Relaxed structures: Pm-3m NbRh3(110) on Im-3m W(110)

2 cells of NbRh3(110) on 6 of W(110), with [1-10] along [1-1-1]; the film is strained by +0.2% and +0.2% in the plane and +0.0% along its normal. The learned potential PET-MAD placed the film on the substrate, for up to three pairs of terminations. DFT then relaxed up to 6 Å on each side of the interface, with the rest of the substrate held and the rest of the film rigid, and the same atoms of each slab alone.

The interface (10 Nb, 30 Rh and 36 W atoms), relaxed in r2SCAN+rVV10:
76
Lattice="-5.4713 0 0 0 -7.7376 0 0 0 38.4" pbc="T T F"
W -4.559 -6.445 6.613
W -1.823 -6.445 6.613
W -5.47 -3.866 6.613
W -2.735 -3.866 6.613
W -3.647 -1.287 6.613
W -0.911 -1.287 6.613
W -5.47 -7.736 8.764
W -2.734 -7.736 8.764
W -3.646 -5.157 8.764
W -0.911 -5.157 8.764
W -4.558 -2.578 8.764
W -1.823 -2.578 8.764
W -4.559 -6.448 10.992
W -1.824 -6.448 10.992
W -2.736 -3.869 10.992
W 0 -3.869 10.992
W -3.647 -1.29 10.992
W -0.912 -1.29 10.992
W -0.001 -7.736 13.233
W -3.646 -5.165 13.224
W -0.911 -5.164 13.222
W -4.561 -2.573 13.224
W -1.824 -2.574 13.222
W -2.735 -0.002 13.233
W -5.467 -3.871 15.427
W -2.74 -3.867 15.427
W -4.577 -6.454 15.477
W -1.841 -6.45 15.481
W -3.629 -1.283 15.477
W -0.894 -1.287 15.48
W -0.988 -5.147 17.616
W -1.746 -2.589 17.614
W -3.723 -5.126 17.661
W -4.482 -2.61 17.66
W -2.751 -7.736 17.761
W -5.457 -0.002 17.762
Rh -2.52 -5.85 19.727
Rh -0.211 -1.895 19.727
Rh -5.319 -5.866 19.763
Rh -2.883 -1.878 19.764
Nb -4.101 -3.872 20.867
Rh -1.365 -3.873 21.038
Nb -4.101 -0.004 21.025
Rh -1.365 -0.004 21.09
Rh -2.755 -5.792 22.407
Rh -0.009 -5.791 22.428
Rh -5.446 -1.953 22.408
Rh -2.721 -1.954 22.429
Rh -4.101 -3.872 23.747
Nb -1.365 -3.872 23.715
Nb -1.365 -0.004 23.715
Rh -4.101 -0.004 23.755
Rh -5.468 -5.807 25.111
Rh -2.733 -5.807 25.111
Rh -5.468 -1.938 25.111
Rh -2.733 -1.938 25.111
Nb -4.101 -3.872 26.476
Rh -1.365 -3.872 26.476
Nb -4.101 -0.004 26.476
Rh -1.365 -0.004 26.476
Rh -5.47 -5.808 27.838
Rh -2.733 -5.807 27.837
Rh -5.47 -1.94 27.838
Rh -2.733 -1.939 27.837
Rh -4.101 -3.873 29.208
Nb -1.366 -3.872 29.201
Rh -4.101 -0.004 29.208
Nb -1.366 -0.004 29.201
Rh -5.452 -5.808 30.631
Rh -2.749 -5.81 30.627
Rh -5.452 -1.939 30.631
Rh -2.749 -1.941 30.627
Nb -4.098 -3.873 31.72
Nb -4.098 -0.004 31.72
Rh -1.367 -3.875 31.802
Rh -1.367 -0.006 31.802

The strained slab of Pm-3m NbRh3(110) alone (10 Nb and 30 Rh atoms), relaxed in r2SCAN+rVV10:
40
Lattice="-5.4713 0 0 0 -7.7376 0 0 0 25.6" pbc="T T F"
Rh -5.441 -5.805 6.787
Rh -2.757 -5.805 6.787
Rh -5.44 -1.936 6.787
Rh -2.757 -1.937 6.787
Nb -4.1 -3.871 7.981
Nb -4.1 -0.002 7.981
Rh -1.363 -3.871 8.091
Rh -1.363 -0.002 8.091
Rh -5.467 -5.805 9.415
Rh -2.731 -5.805 9.415
Rh -5.467 -1.936 9.415
Rh -2.731 -1.936 9.415
Nb -1.364 -3.87 10.745
Nb -1.364 -0.002 10.745
Rh -4.099 -3.871 10.758
Rh -4.099 -0.002 10.758
Rh -5.467 -5.805 12.107
Rh -2.732 -5.805 12.107
Rh -5.467 -1.936 12.107
Rh -2.732 -1.936 12.107
Nb -4.099 -3.87 13.472
Rh -1.364 -3.87 13.472
Nb -4.099 -0.002 13.472
Rh -1.364 -0.002 13.472
Rh -5.468 -5.806 14.833
Rh -2.731 -5.806 14.833
Rh -5.468 -1.938 14.833
Rh -2.731 -1.937 14.833
Rh -4.099 -3.871 16.204
Nb -1.364 -3.87 16.197
Rh -4.099 -0.002 16.204
Nb -1.364 -0.002 16.197
Rh -5.451 -5.806 17.627
Rh -2.747 -5.808 17.623
Rh -5.451 -1.938 17.627
Rh -2.747 -1.939 17.623
Nb -4.097 -3.871 18.715
Nb -4.097 -0.003 18.715
Rh -1.365 -3.873 18.798
Rh -1.365 -0.004 18.798

The interface (10 Nb, 30 Rh and 36 W atoms), relaxed in r2SCAN+rVV10:
76
Lattice="-5.4713 0 0 0 -7.7376 0 0 0 40.32" pbc="T T F"
W -4.559 -6.445 7.245
W -1.823 -6.445 7.245
W -5.47 -3.866 7.245
W -2.735 -3.866 7.245
W -3.647 -1.287 7.245
W -0.911 -1.287 7.245
W -5.47 -7.736 9.396
W -2.734 -7.736 9.396
W -3.646 -5.157 9.396
W -0.911 -5.157 9.396
W -4.558 -2.578 9.396
W -1.823 -2.578 9.396
W -4.559 -6.448 11.624
W -1.824 -6.448 11.624
W -2.736 -3.869 11.624
W 0 -3.869 11.624
W -3.647 -1.29 11.624
W -0.912 -1.29 11.624
W -2.736 -7.736 13.854
W -3.648 -5.153 13.861
W -0.911 -5.151 13.854
W -4.556 -2.579 13.855
W -1.82 -2.579 13.861
W -0.002 -0.002 13.856
W -4.566 -6.43 16.071
W -1.829 -6.447 16.075
W -5.456 -3.847 16.123
W -2.718 -3.848 16.103
W -3.655 -1.304 16.088
W -0.913 -1.302 16.099
W -2.812 -0.013 18.221
W -3.609 -5.132 18.297
W -0.877 -5.121 18.278
W -0.059 -0.021 18.273
W -4.492 -2.562 18.442
W -1.817 -2.57 18.479
Rh -1.805 -6.569 20.21
Rh -4.621 -6.447 20.25
Rh -0.01 -3.877 20.466
Rh -0.108 -1.21 20.622
Nb -2.694 -4.217 20.823
Nb -2.853 -1.071 20.949
Rh -3.628 -6.598 22.506
Rh -0.904 -6.626 22.523
Rh -4.038 -2.735 22.46
Rh -1.248 -2.725 22.451
Nb -5.235 -4.701 23.772
Rh -2.484 -4.668 23.757
Nb -5.206 -0.754 23.795
Rh -2.481 -0.799 23.779
Rh -1.109 -2.73 25.126
Rh -3.866 -6.59 25.162
Rh -1.129 -6.595 25.174
Rh -3.84 -2.737 25.153
Rh -5.218 -4.662 26.506
Nb -2.483 -4.662 26.506
Rh -5.218 -0.793 26.506
Nb -2.483 -0.793 26.506
Rh -3.845 -6.598 27.849
Rh -3.845 -2.729 27.849
Rh -1.114 -6.597 27.854
Rh -1.114 -2.728 27.854
Nb -5.22 -4.662 29.242
Rh -2.487 -4.662 29.21
Nb -5.22 -0.793 29.242
Rh -2.487 -0.794 29.21
Rh -3.88 -6.597 30.577
Rh -1.123 -6.598 30.557
Rh -3.88 -2.728 30.577
Rh -1.123 -2.73 30.557
Rh -5.249 -4.664 31.874
Nb -2.552 -4.663 31.88
Rh -5.249 -0.795 31.874
Nb -2.552 -0.794 31.88
Rh -1.519 -6.598 33.116
Rh -1.519 -2.729 33.116

The strained slab of Pm-3m NbRh3(110) alone (10 Nb and 30 Rh atoms), relaxed in r2SCAN+rVV10:
40
Lattice="-5.4713 0 0 0 -7.7376 0 0 0 26.88" pbc="T T F"
Rh -3.802 -6.577 6.8
Rh -1.114 -6.577 6.798
Nb -2.459 -4.756 8.108
Rh -5.195 -4.623 8.103
Rh -5.194 -0.794 8.103
Nb -2.458 -0.661 8.108
Rh -3.82 -2.708 9.332
Rh -1.101 -2.708 9.328
Rh -3.833 -6.577 9.403
Rh -1.087 -6.577 9.403
Nb -5.195 -4.604 10.741
Rh -2.459 -4.629 10.729
Nb -5.195 -0.813 10.741
Rh -2.459 -0.788 10.729
Rh -3.836 -6.577 12.104
Rh -1.088 -6.577 12.104
Rh -3.82 -2.708 12.108
Rh -1.099 -2.708 12.103
Rh -5.191 -4.643 13.468
Nb -2.455 -4.643 13.468
Rh -5.191 -0.774 13.468
Nb -2.455 -0.774 13.468
Rh -3.817 -6.578 14.811
Rh -1.086 -6.577 14.815
Rh -3.817 -2.71 14.811
Rh -1.086 -2.708 14.815
Nb -5.192 -4.642 16.203
Rh -2.46 -4.643 16.172
Nb -5.192 -0.773 16.203
Rh -2.46 -0.774 16.172
Rh -3.852 -6.577 17.538
Rh -1.096 -6.579 17.519
Rh -3.852 -2.708 17.538
Rh -1.096 -2.71 17.519
Rh -5.221 -4.644 18.835
Nb -2.524 -4.643 18.842
Rh -5.221 -0.775 18.835
Nb -2.524 -0.775 18.842
Rh -1.492 -6.578 20.078
Rh -1.492 -2.71 20.078

The interface (10 Nb, 30 Rh and 36 W atoms), relaxed in r2SCAN+rVV10:
76
Lattice="-5.4713 0 0 0 -7.7376 0 0 0 38.4" pbc="T T F"
W -4.559 -6.445 6.545
W -1.823 -6.445 6.545
W -5.47 -3.866 6.545
W -2.735 -3.866 6.545
W -3.647 -1.287 6.545
W -0.911 -1.287 6.545
W -5.47 -7.736 8.696
W -2.734 -7.736 8.696
W -3.646 -5.157 8.696
W -0.911 -5.157 8.696
W -4.558 -2.578 8.696
W -1.823 -2.578 8.696
W -4.559 -6.448 10.924
W -1.824 -6.448 10.924
W -2.736 -3.869 10.924
W 0 -3.869 10.924
W -3.647 -1.29 10.924
W -0.912 -1.29 10.924
W -2.733 -7.716 13.149
W -1.823 -2.583 13.146
W -0.004 -7.721 13.159
W -3.648 -5.155 13.165
W -0.913 -5.152 13.166
W -4.552 -2.579 13.157
W -3.638 -1.275 15.335
W -0.91 -1.262 15.335
W -4.571 -6.414 15.421
W -1.844 -6.411 15.441
W -5.46 -3.874 15.396
W -2.715 -3.878 15.419
W -4.476 -2.507 17.496
W -1.716 -2.511 17.536
W -2.853 -0.035 17.583
W -0.095 -0.028 17.554
W -3.654 -5.115 17.769
W -0.887 -5.107 17.766
Rh -2.134 -6.78 19.68
Rh -2.47 -3.193 19.706
Nb -4.875 -6.827 19.912
Nb -5.181 -3.154 19.9
Rh -3.635 -1.133 21.01
Rh -0.933 -1.114 21.01
Rh -3.632 -5.02 21.137
Rh -0.936 -4.96 21.138
Nb -2.317 -6.963 22.467
Rh -5.051 -6.936 22.503
Rh -4.997 -3.043 22.502
Nb -2.25 -3.013 22.495
Rh -3.656 -4.989 23.841
Rh -0.92 -4.985 23.84
Rh -3.655 -1.115 23.822
Rh -0.919 -1.118 23.821
Nb -5.022 -6.92 25.198
Rh -2.286 -6.92 25.198
Nb -5.022 -3.051 25.198
Rh -2.286 -3.051 25.198
Rh -3.654 -4.985 26.562
Rh -0.918 -4.985 26.562
Rh -3.654 -1.116 26.562
Rh -0.918 -1.116 26.562
Rh -5.022 -6.919 27.897
Nb -2.287 -6.918 27.931
Rh -5.022 -3.05 27.897
Nb -2.287 -3.05 27.931
Rh -3.655 -4.984 29.257
Rh -0.915 -4.985 29.256
Rh -3.655 -1.115 29.257
Rh -0.915 -1.117 29.256
Rh -2.286 -6.92 30.579
Rh -2.286 -3.051 30.579
Nb -5.021 -6.919 30.685
Nb -5.021 -3.05 30.685
Rh -3.676 -4.988 31.867
Rh -0.887 -4.984 31.867
Rh -3.676 -1.119 31.867
Rh -0.887 -1.116 31.867

The strained slab of Pm-3m NbRh3(110) alone (10 Nb and 30 Rh atoms), relaxed in r2SCAN+rVV10:
40
Lattice="-5.4713 0 0 0 -7.7376 0 0 0 25.6" pbc="T T F"
Rh -2.291 -6.803 6.784
Rh -2.291 -2.935 6.784
Nb -5.026 -6.803 6.894
Nb -5.026 -2.934 6.894
Rh -3.662 -4.869 7.942
Rh -0.92 -4.869 7.942
Rh -3.662 -1 7.942
Rh -0.92 -1 7.942
Rh -5.027 -6.803 9.377
Nb -2.291 -6.803 9.402
Rh -5.027 -2.935 9.377
Nb -2.291 -2.934 9.402
Rh -3.664 -4.869 10.759
Rh -0.917 -4.869 10.759
Rh -3.664 -1 10.759
Rh -0.917 -1 10.759
Nb -5.026 -6.803 12.129
Rh -2.291 -6.803 12.129
Nb -5.026 -2.934 12.129
Rh -2.291 -2.934 12.129
Rh -3.658 -4.869 13.494
Rh -0.923 -4.869 13.494
Rh -3.658 -1 13.494
Rh -0.923 -1 13.494
Rh -5.026 -6.802 14.828
Rh -5.026 -2.934 14.828
Nb -2.292 -6.802 14.862
Nb -2.292 -2.933 14.862
Rh -3.659 -4.868 16.188
Rh -0.92 -4.869 16.188
Rh -3.659 -0.999 16.188
Rh -0.92 -1 16.188
Rh -2.29 -6.803 17.51
Rh -2.29 -2.935 17.51
Nb -5.026 -6.802 17.617
Nb -5.026 -2.933 17.617
Rh -3.681 -4.871 18.799
Rh -0.891 -4.868 18.798
Rh -3.681 -1.003 18.799
Rh -0.891 -0.999 18.798
